Relaxed structures: amorphous Zr58Ba25Nb17 oxide

A learned potential made each cell by melting and quenching, and DFT then relaxed it at 0 K.

A cell of the glass, with its volume free (Ba9Nb6O66Zr21), relaxed in r2SCAN+rVV10:
102
Lattice="11.5711 0 0 0 11.5711 0 0 0 11.5711" pbc="T T T"
O 1.099 1.02 0.099
O 5.082 4.772 0.214
O 5.61 9.804 0.175
Zr 0.946 3.072 0.385
O 0.418 9.833 0.358
O 6.821 0.833 0.557
Ba 7.282 3.54 0.886
O 2.431 7.572 0.908
O 3.063 2.538 1.245
O 10.626 3.287 1.257
O 8.881 5.694 1.448
O 11.38 7.14 1.412
O 8.271 10.041 1.395
O 1.332 4.921 1.601
Nb 10.637 5.324 1.639
Nb 6.582 10.906 1.59
Zr 0.588 0.032 1.788
O 10.202 0.634 1.806
Ba 4.857 7.105 1.96
O 2.312 10.532 2.136
O 4.663 0.367 2.207
Zr 1.26 8.539 2.268
Nb 3.804 2.095 2.865
O 5.584 9.628 2.941
O 11.343 9.916 2.896
O 0.841 1.654 2.956
O 5.496 2.755 3.132
O 8.431 2.789 3.123
O 7.448 0.104 3.228
Zr 10.37 2.363 3.194
Zr 9.341 10.609 3.163
O 3.108 8.567 3.343
O 10.981 4.611 3.376
Zr 3.863 10.481 3.551
Zr 1.587 5.129 3.728
O 6.805 6.454 3.777
O 1.033 7.282 3.9
O 2.693 3.346 3.956
O 3.366 6 4.127
O 3.124 0.769 4.243
O 8.862 9.064 4.187
O 9.94 0.601 4.358
Zr 7.093 1.85 4.418
Zr 1.572 1.806 5.214
O 11.186 2.665 5.174
O 6.679 3.857 5.181
Nb 7.487 5.517 5.165
Zr 2.74 7.703 5.183
O 9.38 5.664 5.334
Ba 6.643 8.992 5.283
O 5.883 0.518 5.395
O 3.875 9.55 5.547
O 0.893 5.21 5.6
Ba 10.693 8.093 5.674
O 8.394 1.996 5.969
Ba 4.269 4.264 6.182
Zr 10.759 4.448 6.348
Zr 10.2 0.927 6.383
O 0.678 0.521 6.493
O 1.537 8.748 6.511
O 9.894 10.496 6.522
O 2.254 2.857 6.645
O 6.662 6.492 6.556
O 3.711 6.815 6.759
O 3.553 0.283 7.246
Zr 5.542 0.459 7.413
Zr 2.851 10.011 7.376
O 8.426 4.654 7.613
O 6.776 10.266 7.614
O 6.128 2.307 7.739
O 10.36 2.808 7.661
O 8.866 8.098 7.718
Zr 8.072 2.669 7.965
O 11.11 5.334 8.082
Zr 8.778 10.154 8.135
O 8.863 0.682 8.223
Zr 7.87 6.528 8.366
Zr 4.405 6.991 8.583
O 4.175 9.063 8.582
Ba 1.558 1.738 8.714
O 4.99 5.007 8.757
O 1.903 10.519 9.242
O 6.286 7.55 9.273
O 5.365 11.51 9.424
O 10.544 10.155 9.452
Zr 10.191 4.349 9.56
Zr 6.035 9.7 9.737
O 8.535 3.062 9.937
O 3.966 2.595 9.956
O 8.833 5.973 9.985
O 0.607 7.711 10.02
O 3.221 6.423 10.078
Nb 0.559 9.544 10.114
O 7.987 9.878 10.056
O 11.407 2.843 10.268
Nb 4.059 4.367 10.322
O 2.102 4.324 10.736
Ba 9.335 0.753 10.929
O 11.182 5.256 11.221
Ba 3.748 0.346 11.316
Zr 1.474 6.278 11.307
Ba 9.234 8.003 11.568

A cell of the glass, with its volume free (Ba9Nb6O64Zr20), relaxed in r2SCAN+rVV10:
99
Lattice="11.2392 0 0 0 11.2392 0 0 0 11.2392" pbc="T T T"
Zr 3.774 8.96 0.068
O 5.789 0.816 0.314
O 1.864 5.418 0.342
O 0.483 0.588 0.422
O 8.979 3.109 0.535
Zr 9.97 5.079 0.497
O 8.89 6.931 0.542
Zr 7.269 10.707 0.641
Zr 4.387 2.538 0.718
O 6.332 3.269 0.692
O 2.051 2.739 0.792
O 2.742 10.581 0.864
Zr 3.965 5.899 1.064
O 5.862 6.123 1.082
Zr 10.114 1.518 1.223
O 10.046 9.445 1.442
O 10.914 3.377 1.843
O 3.869 7.97 1.77
Zr 1.894 0.848 2.053
O 8.243 1.093 2.101
O 3.798 4.12 2.111
O 11.128 5.781 2.073
Zr 7.563 3.109 2.164
O 8.574 4.902 2.234
O 3.925 1.29 2.289
Zr 1.526 4.277 2.271
O 6.986 9.759 2.32
Ba 0.931 8.177 2.5
Ba 7.213 7.134 2.883
O 10.964 0.991 2.983
O 2.555 6.069 3.148
O 1.813 2.482 3.349
Ba 4.429 9.984 3.468
O 1.908 10.801 3.634
Zr 9.998 5.053 3.74
O 6.675 3.138 3.911
Ba 8.837 10.693 4.15
O 0.618 4.376 4.349
Ba 4.155 2.819 4.442
O 9.489 3.039 4.425
O 10.211 6.853 4.372
O 10.977 9.254 4.498
Zr 0.217 2.296 4.615
O 4.735 7.316 4.831
O 8.008 5.37 4.907
Nb 3.01 6.679 4.872
O 2.371 8.508 4.953
Nb 1.103 10.279 5.398
O 5.718 10.99 5.486
Zr 7.797 3.303 5.637
O 11.205 0.56 5.73
O 3.419 5.043 5.904
O 1.888 2.489 5.986
O 1.251 6.449 6.077
Zr 10.733 7.745 6.11
O 8.69 8.317 6.102
O 8.06 1.221 6.251
O 5.954 2.716 6.407
O 2.67 10.89 6.368
Zr 7.902 6.512 6.619
Zr 1.57 4.512 6.777
Nb 6.26 0.809 6.854
O 10.925 3.773 6.9
O 0.314 9.39 6.943
O 8.017 4.463 7.314
Ba 4.255 8.894 7.297
Zr 2.44 1.307 7.576
O 9.787 6.418 7.57
O 6.265 6.814 7.653
O 4.444 1.072 7.76
Ba 9.715 11.15 8.127
O 2.601 3.284 8.267
Ba 5.121 4.338 8.252
O 6.479 10.836 8.308
Zr 9.894 4.503 8.454
O 2.016 7.99 8.464
O 9.209 2.481 8.706
O 1.476 5.376 8.741
O 1.026 0.682 8.81
O 6.393 2.167 9.257
O 3.369 10.253 9.501
Zr 5.004 0.325 9.715
Nb 1.651 6.981 9.863
O 10.865 9.669 9.897
O 8.369 4.643 9.981
Nb 8.002 2.617 10.086
Zr 2.008 3.727 10.23
O 11.05 4.05 10.211
Ba 6.81 7.066 10.208
O 3.561 1.684 10.263
Zr 1.386 10.587 10.316
O 10.969 6.902 10.432
O 3.717 7.077 10.405
O 8.218 9.279 10.554
O 3.972 4.302 10.678
O 8.637 0.843 10.764
O 5.625 9.671 10.832
Nb 9.843 8.542 11.12
O 1.657 8.576 11.102

A cell of the glass, with its volume free (Ba9Nb6O66Zr21), relaxed in r2SCAN+rVV10:
102
Lattice="11.5687 0 0 0 11.5687 0 0 0 11.5687" pbc="T T T"
O 5.376 4.75 0.03
O 9.691 10.867 0.084
Ba 9.802 3.384 0.155
O 10.414 8.137 0.384
O 5.834 1.699 0.506
O 9.137 6.01 0.626
O 4.199 7.533 0.587
Zr 6.973 5.907 0.743
Zr 8.729 9.175 0.835
O 6.927 10.323 0.858
Zr 3.551 5.616 1.017
Nb 11.312 6.563 1.17
O 11.461 1.693 1.354
O 3.471 3.512 1.353
O 1.594 6.931 1.5
Ba 2.585 9.51 1.531
Nb 6.697 0.486 1.649
O 7.414 4.126 1.638
O 7.266 7.791 1.624
O 8.425 1.148 1.704
O 11.297 4.844 1.814
Zr 10.356 0.187 1.894
Zr 5.489 3.425 1.885
O 0.268 10.364 2.104
O 5.364 5.768 2.219
O 4.759 10.702 2.272
Zr 6.056 9.118 2.637
O 9.269 9.597 2.703
O 2.66 0.829 2.927
O 2.823 5.425 3.007
O 11.104 7.465 3.01
O 5.732 1.627 3.058
Ba 1.356 3.009 3.165
O 6.961 10.978 3.41
O 4.697 8.017 3.67
Zr 1.343 6.58 3.766
Zr 11.288 9.586 3.843
Zr 4.206 0.426 3.87
O 5.204 3.987 3.94
Ba 8.8 6.642 3.89
O 10.179 11.489 3.963
Zr 4.519 5.839 4.104
O 1.616 8.551 4.24
O 7.122 8.633 4.355
O 0.198 5.126 4.488
Zr 8.356 10.452 4.76
O 3.905 10.331 5.11
O 9.822 8.924 5.19
O 0.931 10.803 5.186
Ba 6.677 2.643 5.517
O 2.488 6.005 5.477
O 4.072 1.633 5.701
Zr 5.519 8.697 5.738
O 5.249 6.494 5.831
Nb 2.249 9.668 5.91
O 8.596 0.599 5.983
O 1.526 2.886 6.031
O 9.858 6.289 6.111
O 6.671 10.532 6.168
Zr 0.611 4.746 6.398
O 3.628 8.307 6.632
Ba 11.127 0.929 6.829
O 10.496 3.644 6.858
O 0.684 8.613 6.86
Nb 3.262 2.808 6.965
O 4.591 4.126 6.991
O 7.715 4.438 7.066
Zr 10.241 8.112 7.115
Zr 3.676 6.282 7.241
O 6.658 8.128 7.201
Nb 9.34 5.044 7.592
O 9.369 9.91 7.573
O 2.337 10.492 7.621
Nb 7.705 0.05 7.665
O 2.268 4.637 7.789
O 6.463 1.397 7.913
O 11.462 5.83 8.017
O 8.863 7.01 8.292
O 3.273 1.976 8.594
O 2.276 7.25 8.71
O 9.188 0.63 8.8
O 4.934 6.54 8.824
Zr 1.214 9.202 8.879
O 7.075 10.34 8.883
Ba 4.572 11.214 8.861
Zr 6.833 8.167 9.111
Ba 6.118 4.125 9.197
O 10.882 8.432 9.203
O 0.166 10.932 9.311
O 9.282 4.779 9.488
Zr 1.213 5.217 9.546
Zr 9.839 10.404 9.587
O 5.186 8.959 9.881
O 0.717 3.467 10.2
Zr 3.739 7.628 10.187
Zr 9.54 6.848 10.258
O 8.522 8.754 10.326
O 7.279 6.491 10.378
O 2.504 9.319 10.43
O 2.832 5.648 10.716
O 11.477 6.14 10.83
Ba 2.117 1.847 11.278

A cell of the glass, with its volume free (Ba9Nb6O66Zr21), relaxed in r2SCAN+rVV10:
102
Lattice="11.4967 0 0 0 11.4967 0 0 0 11.4967" pbc="T T T"
O 3.789 1.851 0.061
O 6.549 6.659 0.178
O 7.73 1.042 0.259
O 5.691 11.015 0.265
O 9.848 5.659 0.417
O 3.103 9.059 0.37
O 0.102 9.16 0.501
Zr 8.447 2.915 0.657
O 9.686 10.823 0.759
O 10.542 2.871 0.878
O 4.269 4.515 0.895
Zr 7.586 10.525 1.027
Zr 0.157 1.109 1.144
O 1.682 2.564 1.189
Ba 1.663 6.945 1.163
O 1.802 11.416 1.219
O 9.177 8.104 1.617
O 5.619 2.077 1.943
Zr 3.59 2.848 1.994
O 7.586 4.213 1.98
O 6.368 9.315 2.264
Zr 10.512 9.509 2.29
O 8.654 1.941 2.49
Ba 4.096 10.703 2.47
Ba 5.076 6.245 2.701
O 11.051 0.153 2.907
O 0.443 5.213 2.878
O 8.538 10.491 3.018
Ba 9.433 5.836 3.145
O 0.605 8.67 3.208
Zr 6.937 2.86 3.417
O 3.115 4.282 3.431
O 2.576 6.748 3.648
O 3.46 1.636 3.707
Zr 9.209 0.736 3.978
O 7.085 7.079 4.026
Zr 7.311 8.999 4.026
O 9.618 8.522 4.222
O 5.504 3.939 4.328
Nb 1.498 5.113 4.344
O 3.284 9.382 4.581
O 7.401 1.299 4.68
O 8.267 4.028 4.825
Zr 1.692 8.209 4.862
Ba 1.137 0.819 5.028
O 10.367 2.139 4.979
O 5.805 9.992 5.035
Zr 3.831 3.082 5.167
O 10.962 4.784 5.308
O 1.84 3.46 5.416
O 9.594 11.073 5.713
O 1.319 6.425 5.773
Nb 9.721 3.638 5.929
Nb 9.794 9.206 5.927
O 0.352 9.597 5.939
Ba 6.526 5.74 6.197
Nb 4.416 9.387 6.22
O 7.997 8.988 6.289
O 4.968 7.722 6.584
O 4.486 1.726 6.672
O 2.902 11.099 6.673
O 4.182 4.409 6.769
O 2.553 8.57 7.038
Ba 7.319 0.287 7.13
O 10.342 7.815 7.226
O 8.949 5.158 7.348
O 9.681 2.616 7.65
O 6.907 2.883 7.604
O 0.477 0.455 7.661
Zr 1.319 10.036 7.729
O 5.112 10.382 7.785
Nb 3.797 0.448 8.158
Zr 4.951 3.229 8.182
Ba 2.51 6.089 8.155
Nb 9.858 6.543 8.517
O 2.918 1.985 8.773
O 6.09 4.952 8.818
Zr 10.78 1.37 8.903
Zr 7.97 3.949 8.907
O 11.26 5.537 9.074
O 9.456 11.295 9.072
O 5.385 1.185 9.204
O 2.811 10.74 9.347
O 0.468 9.467 9.431
O 8.366 5.935 9.641
O 3.835 4.112 9.68
O 0.516 2.753 9.844
O 9.812 7.926 9.911
O 9.357 3.193 10.196
O 4.055 6.747 10.198
Ba 5.176 8.976 10.181
Zr 10.109 9.966 10.435
Zr 2.394 3.036 10.595
O 0.028 0.292 10.734
Zr 5.239 5.327 10.737
O 6.76 3.326 10.752
Zr 11.052 4.337 10.954
O 7.939 9.281 10.968
O 1.472 4.83 11.099
Zr 1.713 10.195 11.144
Zr 5.751 1.466 11.254
Zr 8.474 7.182 11.416

A cell of the glass, with its volume free (Ba9Nb6O64Zr20), relaxed in r2SCAN+rVV10:
99
Lattice="11.3336 0 0 0 11.3336 0 0 0 11.3336" pbc="T T T"
O 9.096 2.019 0.449
O 6.886 4.57 0.362
Zr 0.913 0.444 0.534
Zr 2.634 3.288 0.51
O 4.671 0.002 0.818
O 3.797 8.371 0.989
Ba 6.525 1.954 1.096
O 0.829 2.432 1.093
O 9.219 8.392 1.217
O 1.089 8.469 1.22
Zr 4.096 6.239 1.439
Zr 10.322 3.402 1.536
O 10.693 10.851 1.522
O 6.036 6.747 1.615
O 9.096 4.963 1.671
O 7.855 11.191 1.798
O 3.995 2.525 1.906
Ba 6.294 9.211 1.865
O 2.594 4.667 2.085
O 2.115 11.046 2.06
Zr 10.723 8.797 2.311
Zr 7.208 5.21 2.42
Zr 2.664 9.007 2.591
Zr 3.866 0.57 2.773
O 10.116 2.042 3.029
O 0.112 4.336 2.976
O 5.045 4.914 2.984
O 2.958 7.002 3.025
Zr 9.232 0.288 3.064
O 10.784 7.002 3.266
O 7.275 3.345 3.365
Zr 1.245 5.835 3.456
O 5.654 1.023 3.63
O 4.118 9.996 3.607
Nb 3.722 3.603 3.659
O 7.911 6.416 3.896
O 9.993 9.942 4.033
O 2.906 1.852 4.121
O 1.24 9.039 4.067
O 2.456 4.546 4.708
O 8.258 0.755 4.839
Zr 6.75 2.131 4.861
Ba 0.276 2.675 5.022
Zr 9.66 6.437 4.988
O 4.929 3.365 5.115
O 0.546 6.149 5.364
Zr 0.119 9.687 5.56
O 9.772 4.541 5.723
Ba 5.685 5.935 5.7
O 3.577 7.244 6.021
O 0.848 0.154 6.094
O 10.054 8.172 6.118
Ba 3.76 9.769 6.408
O 7.176 3.56 6.532
O 8.17 6.342 6.533
Zr 1.927 6.633 6.747
Ba 8.104 9.961 6.713
O 6.013 0.988 6.829
O 1.199 8.54 6.976
Ba 3.486 2.56 7.171
Nb 8.496 4.621 7.211
O 5.973 8.56 7.585
O 2.11 4.847 7.79
O 10.711 10.162 7.765
O 0.818 2.375 7.874
Zr 0.805 0.36 8.202
O 9.745 3.437 8.176
O 11.008 6.143 8.194
Nb 10.73 8.136 8.217
O 2.779 0.15 8.27
O 4.598 4.547 8.436
Nb 6.469 1.075 8.638
O 8.364 0.612 8.741
Zr 0.304 4.195 8.76
O 2.557 7.132 8.83
O 9.022 8.308 8.758
O 7.66 5.253 8.905
Nb 5.617 8.37 9.402
O 5.896 10.783 9.36
O 4.889 1.815 9.484
Nb 3.245 5.463 9.472
O 7.277 2.65 9.664
O 3.929 9.22 9.746
O 5.127 6.582 9.802
Zr 9.391 2.213 9.866
Zr 6.139 4.407 9.911
O 0.235 8.336 9.882
O 11.016 0.81 10
O 1.859 4.179 10.126
Zr 3.872 0.015 10.258
O 10.551 3.893 10.555
O 6.944 8.603 10.617
Zr 2.184 8.337 10.683
O 1.907 10.433 10.651
Ba 9.049 10.223 10.755
Ba 9.006 6.413 10.868
O 2.628 1.482 10.956
O 4.253 4.487 11.099
O 2.653 6.399 11.21

A cell of the glass, with its volume free (Ba8Nb6O63Zr20), relaxed in r2SCAN+rVV10:
97
Lattice="11.3644 0 0 0 11.3644 0 0 0 11.3644" pbc="T T T"
O 10.844 9.427 0.019
O 2.764 10.025 0.014
Zr 2.514 0.621 0.073
O 0.124 5.909 0.099
O 3.734 7.466 0.104
O 0.362 0.759 0.196
O 4.35 1.526 0.199
Ba 6.098 10.913 0.207
Nb 9.899 10.957 0.221
O 10.64 3.119 0.253
O 8.722 5.288 0.275
Zr 5.547 6.653 0.742
O 8.36 10.134 0.697
O 5.397 3.856 1.345
Ba 9.02 7.709 1.295
Ba 2.443 5.342 1.477
Ba 7.977 3.186 1.667
O 9.585 0.802 1.83
Zr 3.065 8.862 1.761
O 2.283 1.599 1.876
O 1.403 7.737 1.906
Zr 0.048 2.138 1.983
Zr 4.401 2.243 2.199
O 6.836 6.646 2.421
O 3.983 10.826 2.375
O 6.203 1.36 2.628
O 0.826 3.874 2.56
O 4.281 7.404 2.576
O 6.364 9.511 2.908
O 0.327 0.323 2.955
O 10.222 9.325 3.217
O 3.631 3.738 3.25
O 10.023 2.871 3.446
O 1.936 9.609 3.377
Zr 2.29 0.211 3.6
Nb 9.864 11.122 3.58
O 11.062 6.215 3.697
Zr 5.912 7.825 3.711
Zr 0.507 8.065 3.834
Zr 5.766 11.201 3.899
O 8.053 11.284 4.081
O 4.032 1.26 4.177
Zr 11.32 4.308 4.263
O 1.525 2.034 4.528
O 4.552 9.323 4.973
Zr 3.265 3.184 5.102
O 2.082 7.766 5.181
O 10.501 0.158 5.295
O 1.7 4.642 5.284
O 7.247 7.814 5.278
Ba 7.933 2.543 5.362
O 6.866 4.944 5.576
O 4.152 5.186 5.683
O 10.749 8.257 5.672
O 1.937 10.899 5.684
O 6.07 0.232 5.859
O 5.066 2.733 6.128
O 10.923 3.118 6.146
Nb 3.113 9.414 6.145
Zr 0.675 1.276 6.294
O 9.453 5.541 6.365
Zr 2.533 6.149 6.437
Nb 7.662 6.399 6.417
Ba 8.416 10.292 6.7
O 2.513 2.213 7.022
O 8.608 1.275 7.283
Zr 5.38 4.436 7.263
O 0.601 6.034 7.316
Nb 10.542 7.493 7.338
Zr 4.948 0.981 7.378
O 3.1 7.994 7.451
O 3.945 10.538 7.454
O 8.656 7.771 7.595
Zr 10.585 4.394 7.685
O 6.258 6.323 7.667
O 7.125 3.551 7.932
O 0.002 0.908 8.092
O 3.415 5.136 8.087
O 11.243 8.774 8.352
O 6.308 0.502 8.722
O 4.691 2.815 8.712
Zr 7.891 2 8.929
Zr 2.664 3.384 8.913
O 0.659 3.778 9.097
O 10.076 5.912 9.067
Ba 5.099 7.981 9.117
O 9.642 3.262 9.184
O 2.016 1.543 9.755
Zr 11.245 1.854 9.79
O 9.43 0.664 10.077
Ba 1.268 7.948 10.284
O 5.654 5.45 10.463
Zr 5.273 3.502 10.71
O 3.205 3.892 10.747
Nb 10.218 4.869 10.714
O 6.988 2.373 10.808
O 6.464 8.129 11.328
